Relaxed crystal structures

BaAuInO4 (P4/nmm), relaxed in r2SCAN:
{"group": "P4/nmm", "origin": 2, "cell": {"a": 5.682, "c": 7.481}, "sites": [["Ba", "2c", 0.25, 0.25, 0.3661], ["Au", "2c", 0.25, 0.25, 0.8096], ["In", "2a", 0.75, 0.25, 0], ["O", "8j", 0.0056, 0.0056, 0.8229]]}

BaAuInO4 (C2/c), relaxed in r2SCAN:
{"group": "I2/a", "cell": {"a": 6.572, "b": 10.367, "c": 6.494, "beta": 78.72}, "sites": [["Ba", "4e", 0.25, 0.6291, 0], ["Au", "4a", 0, 0, 0], ["In", "4d", 0.25, 0.25, 0.25], ["O", "8f", 0.0188, 0.1853, 0.0854], ["O", "8f", 0.1041, 0.0704, 0.7102]]}

BaAuInO4 (P-1), relaxed in r2SCAN:
{"group": "P-1", "cell": {"a": 6.682, "b": 6.052, "c": 6.562, "alpha": 71.58, "beta": 79.23, "gamma": 69.4}, "sites": [["Ba", "2i", 0.3018, 0.3171, 0.4768], ["In", "1a", 0, 0, 0], ["In", "1d", 0.5, 0, 0], ["Au", "1c", 0, 0.5, 0], ["Au", "1e", 0.5, 0.5, 0], ["O", "2i", 0.1682, 0.1531, 0.1517], ["O", "2i", 0.6485, 0.1494, 0.1708], ["O", "2i", 0.0229, 0.6518, 0.2235], ["O", "2i", 0.5111, 0.6477, 0.2303]]}

BaAuInO4 (P2/c), relaxed in r2SCAN:
{"group": "P2/c", "cell": {"a": 6.371, "b": 3.593, "c": 10.803, "beta": 75.19}, "sites": [["Ba", "2f", 0.5, 0.6987, 0.25], ["In", "2e", 0, 0.0945, 0.25], ["Au", "2c", 0, 0.5, 0], ["O", "4g", 0.2146, 0.2002, 0.3667], ["O", "4g", 0.1623, 0.3939, 0.6346]]}

BaAuGaO4 (P2/c), relaxed in r2SCAN:
{"group": "P2/c", "cell": {"a": 6.155, "b": 3.948, "c": 9.872, "beta": 75.35}, "sites": [["Ba", "2f", 0.5, 0.7239, 0.25], ["Ga", "2e", 0, 0.0174, 0.25], ["Au", "2c", 0, 0.5, 0], ["O", "4g", 0.1923, 0.2474, 0.3347], ["O", "4g", 0.1818, 0.2491, 0.6114]]}

BaAuInO4 (I4/mcm), relaxed in r2SCAN:
{"group": "I4/mcm", "cell": {"a": 6.559, "c": 11.914}, "sites": [["Ba", "4c", 0, 0, 0], ["Au", "4d", 0, 0.5, 0], ["In", "4b", 0, 0.5, 0.25], ["O", "16l", 0.1514, 0.6514, 0.12]]}

CaAuInO4 (C2/c), relaxed in r2SCAN:
{"group": "C2/c", "cell": {"a": 11.238, "b": 5.997, "c": 6.361, "beta": 84.44}, "sites": [["Ca", "4d", 0.25, 0.75, 0], ["Au", "4c", 0.25, 0.25, 0], ["In", "4e", 0, 0.1544, 0.25], ["O", "8f", 0.1147, 0.0345, 0.9833], ["O", "8f", 0.1448, 0.3958, 0.231]]}

BaAuInO4 (Pnna), relaxed in r2SCAN:
{"group": "Pnna", "cell": {"a": 6.796, "b": 6.837, "c": 9.623}, "sites": [["Ba", "4c", 0.25, 0, 0.6239], ["Au", "4a", 0, 0, 0], ["In", "4d", 0.2884, 0.25, 0.25], ["O", "8e", 1.0505, 0.049, 0.203], ["O", "8e", 0.0689, 0.7241, 0.0532]]}

BaAuInO4 (P-4), relaxed in r2SCAN:
{"group": "P-4", "cell": {"a": 6.697, "c": 9.962}, "sites": [["Ba", "1b", 0, 0, 0.5], ["Ba", "1c", 0.5, 0.5, 0], ["Ba", "2g", 0, 0.5, 0.2249], ["Au", "4h", 0.0383, 0.7492, 0.874], ["In", "4h", 0.2584, 0.5116, 0.6231], ["O", "4h", 0.1552, 0.7685, 0.0605], ["O", "4h", 0.9631, 0.7142, 0.6755], ["O", "4h", 0.2978, 0.6505, 0.8089], ["O", "4h", 0.2653, 0.5317, 0.4133]]}

BaAuInO4 (C2/c), relaxed in r2SCAN:
{"group": "C2/c", "cell": {"a": 12.146, "b": 6.335, "c": 12.292, "beta": 107.71}, "sites": [["Ba", "8f", 0.2927, 0.2656, 0.1727], ["In", "4a", 0, 0, 0], ["In", "4e", 0, 0.3867, 0.25], ["Au", "4b", 0, 0.5, 0], ["Au", "4d", 0.75, 0.25, 0], ["O", "8f", 0.051, 0.2615, 0.1099], ["O", "8f", 0.9825, 0.3214, 0.8609], ["O", "8f", 0.8322, -0.0228, 0.0094], ["O", "8f", 0.8211, 0.3197, 0.1674]]}

CaAuInO4 (C2/c), relaxed in r2SCAN:
{"group": "C2/c", "cell": {"a": 10.814, "b": 6.551, "c": 11.406, "beta": 107.34}, "sites": [["Ca", "8f", 0.3188, 0.2603, 0.1947], ["In", "4a", 0, 0, 0], ["In", "4e", 0, 0.2837, 0.25], ["Au", "4b", 0, 0.5, 0], ["Au", "4d", 0.75, 0.25, 0], ["O", "8f", 0.0937, 0.2705, 0.109], ["O", "8f", 0.9707, 0.2736, 0.876], ["O", "8f", 0.8725, 0.0536, 0.1106], ["O", "8f", 0.8069, 0.4209, 0.1543]]}

BaAuInO4 (C2/m), relaxed in r2SCAN:
{"group": "C2/m", "cell": {"a": 23.349, "b": 3.881, "c": 6.191, "beta": 107.34}, "sites": [["Ba", "4i", 0.6032, 0, 0.4622], ["Au", "4i", 0.0626, 0, -0.0186], ["In", "4i", 0.1944, 0, -0.0153], ["O", "4i", 0.0221, 0, 0.227], ["O", "4i", 0.1433, 0, 0.2135], ["O", "4i", 0.1056, 0, 0.7494], ["O", "4i", 0.2888, 0, 0.1406]]}

BaAuInO4 (C2/m), relaxed in r2SCAN:
{"group": "C2/m", "cell": {"a": 23.131, "b": 3.691, "c": 6.357, "beta": 66.74}, "sites": [["Ba", "4i", 0.6087, 0, 0.4936], ["Au", "4i", 0.0659, 0, -0.0116], ["In", "4i", 0.207, 0, 0.9066], ["O", "4i", 0.9774, 0, 0.2328], ["O", "4i", 0.1151, 0, 0.1838], ["O", "4i", 0.1483, 0, 0.7237], ["O", "4i", 0.2439, 0, 0.1782]]}

BaAuInO4 (C2/c), relaxed in r2SCAN:
{"group": "C2/c", "cell": {"a": 11.927, "b": 6.627, "c": 12.111, "beta": 69.49}, "sites": [["Ba", "8f", 0.7973, 0.7597, 0.3233], ["Au", "4a", 0, 0, 0], ["Au", "4b", 0, 0.5, 0], ["In", "4e", 0, 0.2842, 0.25], ["In", "4c", 0.25, 0.25, 0], ["O", "8f", 0.0827, 0.0718, 0.118], ["O", "8f", 0.1491, 0.5127, 0.0359], ["O", "8f", 0.1604, 0.0895, 0.8859], ["O", "8f", 0.9033, 0.4501, 0.1716]]}

BaAuInO4 (P21/c), relaxed in r2SCAN:
{"group": "P2_1/n", "cell": {"a": 6.64, "b": 7.051, "c": 9.597, "beta": 91.91}, "sites": [["Ba", "4e", 0.7371, 0.5378, 0.127], ["Au", "2a", 0, 0, 0], ["Au", "2b", 0.5, 0, 0], ["In", "4e", 0.2713, 0.2624, 0.2609], ["O", "4e", 0.0791, 0.0342, 0.2013], ["O", "4e", 0.0708, 0.7247, 0.0427], ["O", "4e", 0.5073, 0.8886, 0.1916], ["O", "4e", 0.4518, 0.2582, 0.084]]}

SrAuInO4 (Pnna), relaxed in r2SCAN:
{"group": "Pnna", "cell": {"a": 6.4, "b": 6.728, "c": 9.606}, "sites": [["Sr", "4c", 0.25, 0, 0.384], ["Au", "4a", 0, 0, 0], ["In", "4d", 0.7119, 0.25, 0.25], ["O", "8e", 0.0348, 0.5445, 0.7058], ["O", "8e", 0.0666, 0.2169, 0.5509]]}

BaAuInO4 (P21/m), relaxed in r2SCAN:
{"group": "P2_1/m", "cell": {"a": 5.615, "b": 6.496, "c": 12.582, "beta": 94.32}, "sites": [["Ba", "2e", 0.017, 0.25, 0.2603], ["Ba", "2e", 0.4469, 0.25, 0.7675], ["Au", "2a", 0, 0, 0], ["Au", "2e", 0.5078, 0.25, 0.0965], ["In", "2d", 0.5, 0, 0.5], ["In", "2e", 0.9996, 0.25, 0.5192], ["O", "2e", 0.3123, 0.25, 0.4205], ["O", "2e", 0.6775, 0.25, 0.5974], ["O", "4f", 0.1836, 0.5078, 0.5959], ["O", "4f", 0.2433, 0.5259, 0.8922], ["O", "4f", 0.2645, 0.0282, 0.1155]]}
